Relaxed point defects in ZnP2 (P41212)

Each is one defect in a periodic cell, named by the atoms that it adds and removes. Nearby atoms may have rearranged, and its site needn't be the most stable one. Unless it was free, the lattice is the bulk crystal's, which may come from another functional.

One Zn vacancy (P64Zn31, net moment 2 μB), relaxed in r2SCAN:
95
Lattice="10.1181 0 0 0 10.1181 0 0 0 18.4325" pbc="T T T"
Zn 5.875 3.216 0.944
Zn 0.78 8.285 0.945
Zn 5.838 8.301 0.942
P 9.267 1.527 1.064
P 4.132 1.577 1.087
P 4.16 6.598 1.102
P 9.221 6.588 1.118
P 7.693 2.411 2.241
P 2.542 2.476 2.268
P 0.008 4.957 2.275
P 5.036 4.962 2.319
P 2.584 7.507 2.287
P 7.616 7.497 2.288
P 10.038 10.016 2.302
P 5.005 10.057 2.315
P 3.438 4.066 3.487
P 8.556 4.08 3.477
P 3.44 9.141 3.516
P 8.485 9.106 3.53
Zn 1.699 0.684 3.644
Zn 6.822 0.71 3.652
Zn 6.833 5.736 3.665
Zn 1.753 5.766 3.664
Zn 4.354 3.307 5.548
Zn 9.421 3.319 5.517
Zn 4.365 8.372 5.535
Zn 9.412 8.364 5.545
P 0.989 1.618 5.69
P 6.054 1.616 5.683
P 0.987 6.672 5.696
P 6.06 6.67 5.688
P 0.087 0.045 6.888
P 5.149 0.048 6.885
P 2.611 2.482 6.927
P 7.679 2.49 6.914
P 0.086 5.099 6.893
P 5.144 5.107 6.887
P 2.618 7.544 6.924
P 7.674 7.54 6.937
P 3.523 0.913 8.123
P 8.579 0.919 8.12
P 3.52 5.973 8.125
P 8.578 5.966 8.13
Zn 1.83 4.277 8.277
Zn 6.888 4.269 8.272
Zn 1.83 9.336 8.274
Zn 6.887 9.34 8.275
Zn 4.273 1.83 10.153
Zn 9.333 1.831 10.15
Zn 4.272 6.886 10.156
Zn 9.332 6.887 10.154
P 0.912 3.522 10.306
P 5.97 3.521 10.305
P 0.911 8.577 10.304
P 5.966 8.581 10.305
P 0.04 0.086 11.536
P 5.098 0.087 11.541
P 2.481 2.616 11.505
P 7.541 2.616 11.506
P 0.037 5.144 11.541
P 5.099 5.143 11.542
P 2.477 7.671 11.508
P 7.538 7.675 11.502
P 1.609 0.991 12.738
P 6.669 0.991 12.741
P 1.607 6.043 12.743
P 6.67 6.053 12.739
Zn 3.307 4.354 12.898
Zn 8.366 4.362 12.895
Zn 3.304 9.42 12.888
Zn 8.367 9.415 12.887
Zn 0.691 1.74 14.769
Zn 5.757 1.749 14.772
Zn 0.694 6.82 14.769
Zn 5.746 6.807 14.765
P 4.059 3.437 14.924
P 9.129 3.438 14.917
P 4.058 8.506 14.916
P 9.112 8.498 14.921
P 4.972 5.013 16.113
P 10.037 4.991 16.147
P 4.957 10.079 16.117
P 10.016 10.069 16.115
P 2.413 2.59 16.159
P 7.504 2.572 16.153
P 2.437 7.639 16.155
P 7.487 7.629 16.153
P 6.597 4.146 17.344
P 6.582 9.205 17.342
P 1.544 4.171 17.362
P 1.529 9.209 17.352
Zn 3.209 0.799 17.506
Zn 8.28 0.775 17.531
Zn 8.283 5.848 17.519
Zn 3.249 5.857 17.506
